Relaxed structures from a DFT study of Pd on Pt's site at the coherent twin boundary on (111) in Pt (Fm-3m)

They can include metastable forms and reference structures, such as a clean host or a free molecule. Learned potentials proposed many of the starting structures, and made any amorphous part.

A guest at one site (PdPt191), relaxed in r2SCAN:
192
Lattice="8.3613 -4.8274 0 0 9.6548 0 0 0 36.4897" pbc="T T T"
Pt 5.574 -3.218 2.24
Pt 1.394 -0.804 2.24
Pt 4.18 -0.804 2.24
Pt 6.967 -0.804 2.239
Pt 0.001 1.609 2.24
Pt 2.787 1.609 2.243
Pt 5.574 1.609 2.24
Pt 1.394 4.022 2.24
Pt 4.18 4.022 2.24
Pt 6.969 4.024 2.239
Pt 0 6.437 2.24
Pt 2.787 6.435 2.239
Pt 6.969 -4.022 4.515
Pt 5.572 -1.609 4.515
Pt 8.357 -1.607 4.51
Pt 1.394 0.805 4.519
Pt 4.18 0.805 4.519
Pt 6.966 0.806 4.515
Pt 2.787 3.217 4.519
Pt 5.578 3.221 4.51
Pt 1.393 5.63 4.515
Pt 4.181 5.63 4.515
Pt 0.002 8.046 4.515
Pt 2.787 8.041 4.51
Pt 4.18 -2.412 6.785
Pt 6.97 -2.414 6.785
Pt 0.003 0.002 6.789
Pt 2.787 0.002 6.789
Pt 5.571 0.002 6.789
Pt 1.395 2.413 6.789
Pt 4.179 2.413 6.789
Pt 6.966 2.413 6.785
Pt 0.001 4.826 6.785
Pt 2.787 4.824 6.789
Pt 5.573 4.826 6.785
Pt 1.394 7.243 6.785
Pt 5.574 -3.218 9.085
Pt 1.395 -0.805 9.085
Pt 4.179 -0.805 9.085
Pt 6.966 -0.804 9.085
Pt 0.001 1.611 9.085
Pd 2.787 1.609 9.085
Pt 5.574 1.611 9.085
Pt 1.392 4.022 9.085
Pt 4.182 4.022 9.085
Pt 6.969 4.024 9.085
Pt 0 6.437 9.085
Pt 2.787 6.435 9.085
Pt 4.18 -2.412 11.385
Pt 6.97 -2.414 11.385
Pt 0.003 0.002 11.382
Pt 2.787 0.002 11.381
Pt 5.571 0.002 11.382
Pt 1.395 2.413 11.381
Pt 4.179 2.413 11.381
Pt 6.966 2.413 11.385
Pt 0.001 4.826 11.385
Pt 2.787 4.824 11.382
Pt 5.573 4.826 11.385
Pt 1.394 7.243 11.385
Pt 6.969 -4.022 13.655
Pt 5.572 -1.609 13.655
Pt 8.357 -1.607 13.661
Pt 1.394 0.805 13.652
Pt 4.18 0.805 13.652
Pt 6.966 0.806 13.655
Pt 2.787 3.217 13.652
Pt 5.578 3.221 13.661
Pt 1.393 5.63 13.655
Pt 4.181 5.63 13.655
Pt 0.002 8.046 13.655
Pt 2.787 8.041 13.661
Pt 5.574 -3.218 15.931
Pt 1.394 -0.804 15.93
Pt 4.18 -0.804 15.93
Pt 6.967 -0.804 15.932
Pt 0.001 1.609 15.93
Pt 2.787 1.609 15.928
Pt 5.574 1.609 15.93
Pt 1.394 4.022 15.93
Pt 4.18 4.022 15.93
Pt 6.969 4.024 15.932
Pt 0 6.437 15.931
Pt 2.787 6.435 15.932
Pt 4.181 -2.413 18.207
Pt 6.968 -2.414 18.207
Pt -0.001 0 18.206
Pt 2.787 0 18.206
Pt 5.575 0 18.206
Pt 1.394 2.414 18.206
Pt 4.181 2.414 18.206
Pt 6.968 2.413 18.207
Pt 0 4.827 18.207
Pt 2.787 4.828 18.206
Pt 5.574 4.827 18.207
Pt 1.393 7.241 18.207
Pt 6.968 -4.023 20.483
Pt 2.787 -1.609 20.483
Pt 5.574 -1.609 20.483
Pt 1.393 0.804 20.482
Pt 4.181 0.804 20.482
Pt 6.968 0.804 20.483
Pt 0 3.218 20.483
Pt 2.787 3.218 20.482
Pt 5.574 3.218 20.483
Pt 1.394 5.632 20.483
Pt 4.181 5.632 20.483
Pt 0 8.046 20.483
Pt 5.574 -3.218 22.758
Pt 1.394 -0.804 22.757
Pt 4.181 -0.804 22.757
Pt 6.968 -0.805 22.758
Pt 0 1.609 22.757
Pt 2.787 1.609 22.757
Pt 5.574 1.609 22.757
Pt 1.394 4.023 22.757
Pt 4.18 4.023 22.757
Pt 6.968 4.023 22.758
Pt 0 6.437 22.758
Pt 2.787 6.437 22.758
Pt 4.181 -2.414 25.029
Pt 6.968 -2.414 25.029
Pt 0 0 25.029
Pt 2.787 0 25.029
Pt 5.574 0 25.029
Pt 1.394 2.414 25.029
Pt 4.181 2.414 25.029
Pt 6.968 2.414 25.029
Pt 0 4.827 25.029
Pt 2.787 4.827 25.029
Pt 5.574 4.827 25.029
Pt 1.394 7.241 25.029
Pt 6.968 -4.023 27.33
Pt 2.787 -1.609 27.33
Pt 5.574 -1.609 27.33
Pt 1.393 0.805 27.33
Pt 4.181 0.805 27.33
Pt 6.968 0.805 27.33
Pt 0 3.218 27.33
Pt 2.787 3.218 27.33
Pt 5.574 3.218 27.33
Pt 1.394 5.632 27.33
Pt 4.181 5.632 27.33
Pt 0 8.046 27.33
Pt 4.181 -2.414 29.631
Pt 6.968 -2.414 29.631
Pt 0 0 29.632
Pt 2.787 0 29.632
Pt 5.574 0 29.632
Pt 1.394 2.414 29.632
Pt 4.181 2.414 29.632
Pt 6.968 2.414 29.631
Pt 0 4.827 29.631
Pt 2.787 4.827 29.632
Pt 5.574 4.827 29.631
Pt 1.394 7.241 29.631
Pt 5.574 -3.218 31.902
Pt 1.394 -0.804 31.903
Pt 4.181 -0.804 31.903
Pt 6.968 -0.805 31.902
Pt 0 1.609 31.903
Pt 2.787 1.609 31.903
Pt 5.574 1.609 31.903
Pt 1.394 4.023 31.903
Pt 4.18 4.023 31.903
Pt 6.968 4.023 31.902
Pt 0 6.437 31.902
Pt 2.787 6.437 31.902
Pt 6.968 -4.023 34.177
Pt 2.787 -1.609 34.177
Pt 5.574 -1.609 34.177
Pt 1.393 0.804 34.178
Pt 4.181 0.804 34.178
Pt 6.968 0.804 34.177
Pt 0 3.218 34.177
Pt 2.787 3.218 34.178
Pt 5.574 3.218 34.177
Pt 1.394 5.632 34.177
Pt 4.181 5.632 34.177
Pt 0 8.046 34.177
Pt 4.181 -2.413 36.453
Pt 6.968 -2.414 36.453
Pt -0.001 0 36.454
Pt 2.787 0 36.454
Pt 5.575 0 36.454
Pt 1.394 2.414 36.454
Pt 4.181 2.414 36.454
Pt 6.968 2.413 36.453
Pt 0 4.827 36.453
Pt 2.787 4.828 36.454
Pt 5.574 4.827 36.453
Pt 1.393 7.241 36.453

A guest at one site (PdPt191), relaxed in r2SCAN:
192
Lattice="8.3613 -4.8274 0 0 9.6548 0 0 0 36.4897" pbc="T T T"
Pt 5.57 -3.216 2.236
Pt 1.393 -0.804 2.245
Pt 4.179 -0.803 2.241
Pt 6.967 -0.807 2.241
Pt 0 1.608 2.245
Pt 2.792 1.612 2.236
Pt 5.577 1.61 2.241
Pt 1.394 4.02 2.241
Pt 4.182 4.024 2.241
Pt 6.969 4.023 2.245
Pt 0 6.431 2.236
Pt 2.785 6.437 2.241
Pt 6.97 -4.024 4.518
Pt 2.785 -1.608 4.519
Pt 5.576 -1.611 4.515
Pt 1.392 0.803 4.518
Pt 4.178 0.804 4.515
Pt 6.968 0.807 4.515
Pt 0 3.216 4.519
Pt 2.785 3.216 4.515
Pt 5.577 3.22 4.519
Pt 1.393 5.635 4.515
Pt 4.183 5.631 4.515
Pt 0 8.048 4.518
Pt 4.181 -2.414 6.783
Pt 6.97 -2.416 6.785
Pd 0 0 6.791
Pt 2.784 0 6.785
Pt 5.574 0 6.782
Pt 1.392 2.411 6.785
Pt 4.18 2.413 6.783
Pt 6.969 2.417 6.785
Pt 0 4.828 6.783
Pt 2.787 4.827 6.782
Pt 5.577 4.827 6.785
Pt 1.392 7.244 6.785
Pt 5.578 -3.22 9.08
Pt 1.397 -0.806 9.085
Pt 4.18 -0.804 9.082
Pt 6.968 -0.805 9.082
Pt 0 1.613 9.085
Pt 2.784 1.607 9.08
Pt 5.575 1.61 9.082
Pt 1.394 4.022 9.082
Pt 4.181 4.023 9.082
Pt 6.965 4.021 9.085
Pt 0 6.441 9.08
Pt 2.786 6.437 9.082
Pt 4.179 -2.413 11.382
Pt 6.966 -2.414 11.386
Pt 0 0 11.379
Pt 2.788 0.002 11.386
Pt 5.574 0 11.384
Pt 1.395 2.413 11.386
Pt 4.182 2.415 11.382
Pt 6.969 2.412 11.386
Pt 0 4.826 11.382
Pt 2.787 4.827 11.384
Pt 5.574 4.829 11.386
Pt 1.392 7.24 11.386
Pt 6.969 -4.023 13.656
Pt 2.787 -1.609 13.656
Pt 5.574 -1.609 13.656
Pt 1.393 0.804 13.656
Pt 4.181 0.805 13.656
Pt 6.968 0.804 13.656
Pt 0 3.218 13.656
Pt 2.788 3.218 13.656
Pt 5.574 3.218 13.656
Pt 1.393 5.632 13.656
Pt 4.18 5.633 13.656
Pt 0 8.047 13.656
Pt 5.574 -3.218 15.931
Pt 1.394 -0.805 15.931
Pt 4.181 -0.805 15.93
Pt 6.968 -0.804 15.93
Pt 0 1.609 15.931
Pt 2.787 1.609 15.931
Pt 5.574 1.609 15.93
Pt 1.394 4.023 15.93
Pt 4.18 4.023 15.93
Pt 6.968 4.023 15.931
Pt 0 6.437 15.931
Pt 2.787 6.436 15.93
Pt 4.181 -2.414 18.207
Pt 6.968 -2.414 18.207
Pt 0 0 18.207
Pt 2.787 0 18.207
Pt 5.574 0 18.207
Pt 1.394 2.414 18.207
Pt 4.181 2.414 18.207
Pt 6.968 2.414 18.207
Pt 0 4.827 18.207
Pt 2.787 4.827 18.207
Pt 5.574 4.827 18.207
Pt 1.394 7.241 18.207
Pt 6.968 -4.023 20.483
Pt 2.787 -1.609 20.483
Pt 5.574 -1.609 20.483
Pt 1.393 0.805 20.483
Pt 4.181 0.805 20.483
Pt 6.968 0.805 20.483
Pt 0 3.218 20.483
Pt 2.787 3.218 20.483
Pt 5.574 3.218 20.483
Pt 1.394 5.632 20.483
Pt 4.181 5.632 20.483
Pt 0 8.046 20.483
Pt 5.574 -3.218 22.758
Pt 1.394 -0.805 22.758
Pt 4.181 -0.805 22.757
Pt 6.968 -0.805 22.757
Pt 0 1.609 22.758
Pt 2.787 1.609 22.758
Pt 5.574 1.609 22.757
Pt 1.394 4.023 22.757
Pt 4.181 4.023 22.757
Pt 6.968 4.023 22.758
Pt 0 6.437 22.758
Pt 2.787 6.437 22.757
Pt 4.181 -2.414 25.029
Pt 6.968 -2.414 25.029
Pt 0 0 25.029
Pt 2.787 0 25.029
Pt 5.574 0 25.029
Pt 1.394 2.414 25.029
Pt 4.181 2.414 25.029
Pt 6.968 2.414 25.029
Pt 0 4.827 25.029
Pt 2.787 4.827 25.029
Pt 5.574 4.827 25.029
Pt 1.393 7.241 25.029
Pt 6.968 -4.023 27.331
Pt 2.787 -1.609 27.33
Pt 5.574 -1.609 27.33
Pt 1.394 0.805 27.331
Pt 4.181 0.805 27.33
Pt 6.968 0.805 27.33
Pt 0 3.218 27.33
Pt 2.787 3.218 27.33
Pt 5.574 3.218 27.33
Pt 1.394 5.632 27.33
Pt 4.181 5.632 27.33
Pt 0 8.046 27.331
Pt 4.181 -2.414 29.632
Pt 6.968 -2.414 29.632
Pt 0 0 29.633
Pt 2.787 0 29.632
Pt 5.574 0 29.631
Pt 1.393 2.414 29.632
Pt 4.18 2.414 29.632
Pt 6.968 2.414 29.632
Pt 0 4.828 29.632
Pt 2.787 4.827 29.631
Pt 5.574 4.827 29.632
Pt 1.394 7.241 29.632
Pt 5.574 -3.218 31.903
Pt 1.394 -0.805 31.905
Pt 4.181 -0.805 31.903
Pt 6.968 -0.804 31.903
Pt 0 1.609 31.905
Pt 2.787 1.609 31.903
Pt 5.574 1.609 31.903
Pt 1.393 4.023 31.903
Pt 4.181 4.023 31.903
Pt 6.968 4.023 31.905
Pt 0 6.437 31.903
Pt 2.787 6.437 31.903
Pt 6.968 -4.023 34.179
Pt 2.788 -1.61 34.179
Pt 5.575 -1.609 34.177
Pt 1.393 0.804 34.179
Pt 4.181 0.804 34.177
Pt 6.968 0.805 34.177
Pt 0 3.219 34.179
Pt 2.787 3.218 34.177
Pt 5.573 3.218 34.179
Pt 1.394 5.632 34.177
Pt 4.181 5.632 34.177
Pt 0 8.046 34.179
Pt 4.18 -2.413 36.453
Pt 6.968 -2.414 36.454
Pt 0 0 36.457
Pt 2.786 0 36.454
Pt 5.574 0 36.454
Pt 1.393 2.413 36.454
Pt 4.182 2.414 36.453
Pt 6.968 2.414 36.454
Pt 0 4.826 36.453
Pt 2.787 4.827 36.454
Pt 5.575 4.827 36.454
Pt 1.393 7.242 36.454

A guest at one site (PdPt191), relaxed in r2SCAN:
192
Lattice="8.3613 -4.8274 0 0 9.6548 0 0 0 36.4897" pbc="T T T"
Pt 5.576 -3.219 2.241
Pt 1.394 -0.804 2.24
Pt 4.178 -0.803 2.244
Pt 6.969 -0.806 2.241
Pt 0.001 1.609 2.24
Pt 2.786 1.609 2.24
Pt 5.572 1.609 2.241
Pt 1.394 4.019 2.244
Pt 4.179 4.022 2.241
Pt 6.971 4.025 2.244
Pt 0.001 6.438 2.241
Pt 2.787 6.438 2.241
Pt 6.971 -4.022 4.513
Pt 2.785 -1.606 4.513
Pt 5.574 -1.609 4.514
Pd 1.394 0.805 4.51
Pt 4.177 0.805 4.513
Pt 6.968 0.805 4.514
Pt 0.002 3.215 4.513
Pt 2.786 3.215 4.513
Pt 5.575 3.219 4.514
Pt 1.394 5.631 4.514
Pt 4.181 5.632 4.514
Pt 0.002 8.049 4.513
Pt 4.178 -2.412 6.783
Pt 6.97 -2.415 6.779
Pt 0.002 0.001 6.78
Pt 2.785 0.001 6.78
Pt 5.572 0.001 6.783
Pt 1.394 2.412 6.78
Pt 4.178 2.412 6.779
Pt 6.97 2.415 6.783
Pt 0 4.825 6.783
Pt 2.787 4.825 6.783
Pt 5.577 4.828 6.783
Pt 1.394 7.244 6.779
Pt 1.394 -0.803 9.08
Pt 4.187 -0.808 9.089
Pt 6.972 -0.806 9.083
Pt 0.002 1.608 9.08
Pt 2.785 1.608 9.08
Pt 5.571 1.606 9.083
Pt 8.36 1.613 9.083
Pt 1.394 4.03 9.089
Pt 4.177 4.022 9.083
Pt 6.961 4.019 9.089
Pt 2.788 6.44 9.083
Pt 5.577 6.434 9.083
Pt 4.182 -2.414 11.387
Pt 6.969 -2.414 11.385
Pt 0 0 11.383
Pt 2.787 0 11.383
Pt 5.575 -0.001 11.387
Pt 1.394 2.414 11.383
Pt 4.18 2.413 11.385
Pt 6.967 2.413 11.387
Pt 0 4.829 11.387
Pt 2.787 4.829 11.387
Pt 5.573 4.827 11.387
Pt 1.394 7.242 11.385
Pt 6.968 -4.023 13.657
Pt 2.787 -1.609 13.657
Pt 5.574 -1.609 13.658
Pt 1.394 0.805 13.655
Pt 4.18 0.804 13.657
Pt 6.968 0.805 13.656
Pt 0 3.218 13.657
Pt 2.787 3.218 13.657
Pt 5.574 3.218 13.658
Pt 1.394 5.632 13.658
Pt 4.181 5.632 13.656
Pt 0 8.046 13.657
Pt 5.574 -3.218 15.931
Pt 1.394 -0.805 15.931
Pt 4.18 -0.804 15.931
Pt 6.968 -0.804 15.931
Pt 0 1.609 15.931
Pt 2.787 1.609 15.931
Pt 5.574 1.609 15.931
Pt 1.394 4.023 15.931
Pt 4.181 4.023 15.931
Pt 6.968 4.023 15.931
Pt 0 6.436 15.931
Pt 2.787 6.436 15.931
Pt 4.181 -2.414 18.207
Pt 6.968 -2.414 18.208
Pt 0 0 18.207
Pt 2.787 0 18.207
Pt 5.574 0 18.207
Pt 1.394 2.414 18.207
Pt 4.181 2.414 18.208
Pt 6.968 2.414 18.207
Pt 0 4.827 18.207
Pt 2.787 4.827 18.207
Pt 5.574 4.827 18.207
Pt 1.394 7.241 18.208
Pt 6.968 -4.023 20.484
Pt 2.787 -1.609 20.484
Pt 5.574 -1.609 20.483
Pt 1.394 0.805 20.483
Pt 4.181 0.805 20.484
Pt 6.968 0.805 20.483
Pt 0 3.218 20.484
Pt 2.787 3.218 20.484
Pt 5.574 3.218 20.483
Pt 1.394 5.632 20.483
Pt 4.181 5.632 20.483
Pt 0 8.046 20.484
Pt 5.574 -3.218 22.758
Pt 1.394 -0.805 22.758
Pt 4.181 -0.805 22.758
Pt 6.968 -0.805 22.758
Pt 0 1.609 22.758
Pt 2.787 1.609 22.758
Pt 5.574 1.609 22.758
Pt 1.394 4.023 22.758
Pt 4.181 4.023 22.758
Pt 6.968 4.023 22.758
Pt 0 6.437 22.758
Pt 2.787 6.437 22.758
Pt 4.181 -2.414 25.029
Pt 6.968 -2.414 25.029
Pt 0 0 25.029
Pt 2.787 0 25.029
Pt 5.574 0 25.029
Pt 1.394 2.414 25.029
Pt 4.18 2.414 25.029
Pt 6.968 2.414 25.029
Pt 0 4.827 25.029
Pt 2.787 4.827 25.029
Pt 5.574 4.827 25.029
Pt 1.394 7.241 25.029
Pt 6.968 -4.023 27.331
Pt 2.787 -1.609 27.331
Pt 5.574 -1.609 27.33
Pt 1.394 0.805 27.331
Pt 4.181 0.804 27.331
Pt 6.968 0.805 27.33
Pt 0 3.218 27.331
Pt 2.787 3.218 27.331
Pt 5.574 3.218 27.33
Pt 1.394 5.632 27.33
Pt 4.181 5.632 27.33
Pt 0 8.046 27.331
Pt 4.181 -2.414 29.632
Pt 6.968 -2.414 29.632
Pt 0 0 29.633
Pt 2.787 0 29.633
Pt 5.574 0 29.632
Pt 1.394 2.414 29.633
Pt 4.181 2.414 29.632
Pt 6.968 2.414 29.632
Pt 0 4.827 29.632
Pt 2.787 4.827 29.632
Pt 5.574 4.827 29.632
Pt 1.394 7.241 29.632
Pt 5.574 -3.219 31.903
Pt 1.394 -0.805 31.903
Pt 4.181 -0.805 31.904
Pt 6.968 -0.804 31.903
Pt 0 1.609 31.903
Pt 2.787 1.609 31.903
Pt 5.574 1.609 31.903
Pt 1.394 4.024 31.904
Pt 4.18 4.023 31.903
Pt 6.967 4.022 31.904
Pt 0 6.437 31.903
Pt 2.787 6.437 31.903
Pt 6.968 -4.023 34.178
Pt 2.787 -1.609 34.178
Pt 5.573 -1.608 34.177
Pt 1.394 0.805 34.179
Pt 4.18 0.805 34.178
Pt 6.968 0.805 34.178
Pt 0 3.218 34.178
Pt 2.787 3.218 34.178
Pt 5.575 3.219 34.177
Pt 1.394 5.631 34.177
Pt 4.181 5.632 34.178
Pt 0 8.046 34.178
Pt 6.963 -2.411 36.449
Pt 4.186 2.417 36.449
Pt 1.394 7.235 36.449
Pt 4.178 -2.413 36.455
Pt 0.001 0.001 36.457
Pt 2.786 0.001 36.457
Pt 5.572 0.002 36.455
Pt 1.394 2.413 36.457
Pt 6.97 2.414 36.455
Pt -0.001 4.825 36.455
Pt 2.788 4.825 36.455
Pt 5.576 4.829 36.455

A guest at one site (PdPt191), relaxed in r2SCAN:
192
Lattice="8.3613 -4.8274 0 0 9.6548 0 0 0 36.4897" pbc="T T T"
Pt 5.574 -3.218 2.239
Pt 1.395 -0.802 2.239
Pt 4.179 -0.802 2.239
Pt 6.968 -0.805 2.239
Pt 0.004 1.609 2.239
Pd 2.787 1.609 2.239
Pt 5.571 1.609 2.239
Pt 1.395 4.02 2.239
Pt 4.179 4.02 2.239
Pt 6.968 4.023 2.239
Pt 0 6.437 2.239
Pt 2.787 6.436 2.239
Pt 6.97 -4.022 4.511
Pt 2.787 -1.606 4.508
Pt 5.573 -1.608 4.511
Pt 1.395 0.805 4.511
Pt 4.179 0.805 4.511
Pt 6.966 0.805 4.511
Pt 0.003 3.217 4.508
Pt 2.787 3.217 4.511
Pt 5.571 3.217 4.508
Pt 1.394 5.63 4.511
Pt 4.18 5.63 4.511
Pt 0.002 8.047 4.511
Pt 4.181 -2.411 6.781
Pt 6.97 -2.415 6.781
Pt 2.787 0.001 6.78
Pt 5.579 -0.003 6.787
Pt 1.395 2.413 6.78
Pt 4.18 2.413 6.78
Pt 6.966 2.412 6.781
Pt 0.002 4.827 6.781
Pt 2.787 4.833 6.787
Pt 5.572 4.827 6.781
Pt 8.357 4.825 6.787
Pt 1.393 7.244 6.781
Pt 5.574 -3.218 9.083
Pt 1.394 -0.804 9.085
Pt 4.18 -0.804 9.085
Pt 6.967 -0.804 9.085
Pt 0 1.61 9.085
Pt 2.787 1.609 9.083
Pt 5.574 1.61 9.085
Pt 1.393 4.022 9.085
Pt 4.181 4.022 9.085
Pt 6.968 4.023 9.085
Pt 0 6.437 9.083
Pt 2.787 6.436 9.085
Pt 4.18 -2.414 11.385
Pt 6.968 -2.413 11.385
Pt 0 0 11.386
Pt 2.787 0 11.386
Pt 5.574 0 11.386
Pt 1.393 2.414 11.386
Pt 4.181 2.414 11.386
Pt 6.968 2.414 11.385
Pt 0 4.827 11.385
Pt 2.787 4.827 11.386
Pt 5.575 4.827 11.385
Pt 1.394 7.241 11.385
Pt 6.968 -4.023 13.657
Pt 2.787 -1.609 13.657
Pt 5.574 -1.609 13.657
Pt 1.394 0.805 13.657
Pt 4.18 0.805 13.657
Pt 6.968 0.805 13.657
Pt 0 3.218 13.657
Pt 2.787 3.218 13.657
Pt 5.574 3.218 13.657
Pt 1.393 5.632 13.657
Pt 4.181 5.632 13.657
Pt 0 8.046 13.657
Pt 5.574 -3.218 15.931
Pt 1.394 -0.805 15.931
Pt 4.181 -0.805 15.931
Pt 6.968 -0.805 15.932
Pt 0 1.609 15.931
Pt 2.787 1.609 15.932
Pt 5.574 1.609 15.931
Pt 1.394 4.023 15.931
Pt 4.181 4.023 15.931
Pt 6.968 4.023 15.932
Pt 0 6.437 15.931
Pt 2.787 6.436 15.932
Pt 4.181 -2.414 18.208
Pt 6.968 -2.414 18.208
Pt 0 0 18.208
Pt 2.787 0 18.208
Pt 5.574 0 18.208
Pt 1.393 2.414 18.208
Pt 4.181 2.414 18.208
Pt 6.968 2.414 18.208
Pt 0 4.827 18.208
Pt 2.787 4.827 18.208
Pt 5.574 4.827 18.208
Pt 1.393 7.241 18.208
Pt 6.968 -4.023 20.484
Pt 2.787 -1.609 20.484
Pt 5.574 -1.609 20.484
Pt 1.394 0.805 20.484
Pt 4.181 0.805 20.484
Pt 6.968 0.805 20.484
Pt 0 3.218 20.484
Pt 2.787 3.218 20.484
Pt 5.574 3.218 20.484
Pt 1.394 5.632 20.484
Pt 4.181 5.632 20.484
Pt 0 8.046 20.484
Pt 5.574 -3.218 22.758
Pt 1.394 -0.805 22.758
Pt 4.181 -0.805 22.758
Pt 6.968 -0.805 22.758
Pt 0 1.609 22.758
Pt 2.787 1.609 22.758
Pt 5.574 1.609 22.758
Pt 1.394 4.023 22.758
Pt 4.181 4.023 22.758
Pt 6.968 4.023 22.758
Pt 0 6.437 22.758
Pt 2.787 6.437 22.758
Pt 4.181 -2.414 25.029
Pt 6.968 -2.414 25.029
Pt 0 0 25.029
Pt 2.787 0 25.03
Pt 5.574 0 25.029
Pt 1.394 2.414 25.03
Pt 4.181 2.414 25.03
Pt 6.968 2.414 25.029
Pt 0 4.827 25.029
Pt 2.787 4.827 25.029
Pt 5.574 4.827 25.029
Pt 1.394 7.241 25.029
Pt 6.968 -4.023 27.33
Pt 2.787 -1.609 27.33
Pt 5.574 -1.609 27.33
Pt 1.394 0.805 27.332
Pt 4.181 0.805 27.332
Pt 6.968 0.805 27.33
Pt 0 3.218 27.33
Pt 2.787 3.218 27.332
Pt 5.574 3.218 27.33
Pt 1.394 5.632 27.33
Pt 4.181 5.632 27.33
Pt 0 8.046 27.33
Pt 4.181 -2.414 29.632
Pt 6.968 -2.414 29.632
Pt -0.001 0 29.633
Pt 2.787 0 29.632
Pt 5.575 0 29.633
Pt 1.394 2.414 29.632
Pt 4.181 2.414 29.632
Pt 6.968 2.413 29.632
Pt 0 4.827 29.632
Pt 2.787 4.828 29.633
Pt 5.574 4.827 29.632
Pt 1.393 7.241 29.632
Pt 5.574 -3.218 31.904
Pt 1.394 -0.804 31.903
Pt 4.18 -0.804 31.903
Pt 6.967 -0.804 31.903
Pt 0.001 1.609 31.903
Pt 2.787 1.609 31.905
Pt 5.574 1.609 31.903
Pt 1.394 4.022 31.903
Pt 4.18 4.022 31.903
Pt 6.969 4.023 31.903
Pt 0 6.437 31.904
Pt 2.787 6.435 31.903
Pt 6.97 -4.021 34.179
Pt 5.572 -1.608 34.179
Pt 8.356 -1.606 34.173
Pt 1.395 0.805 34.181
Pt 4.18 0.805 34.181
Pt 6.966 0.806 34.179
Pt 2.787 3.217 34.181
Pt 5.579 3.221 34.173
Pt 1.393 5.629 34.179
Pt 4.181 5.629 34.179
Pt 0.003 8.046 34.179
Pt 2.787 8.04 34.173
Pt 4.18 -2.412 36.455
Pt 6.97 -2.414 36.455
Pt 0.003 0.002 36.458
Pt 2.787 0.001 36.455
Pt 5.571 0.002 36.458
Pt 1.395 2.413 36.455
Pt 4.18 2.413 36.455
Pt 6.966 2.413 36.455
Pt 0.001 4.826 36.455
Pt 2.787 4.824 36.458
Pt 5.573 4.826 36.455
Pt 1.394 7.243 36.455
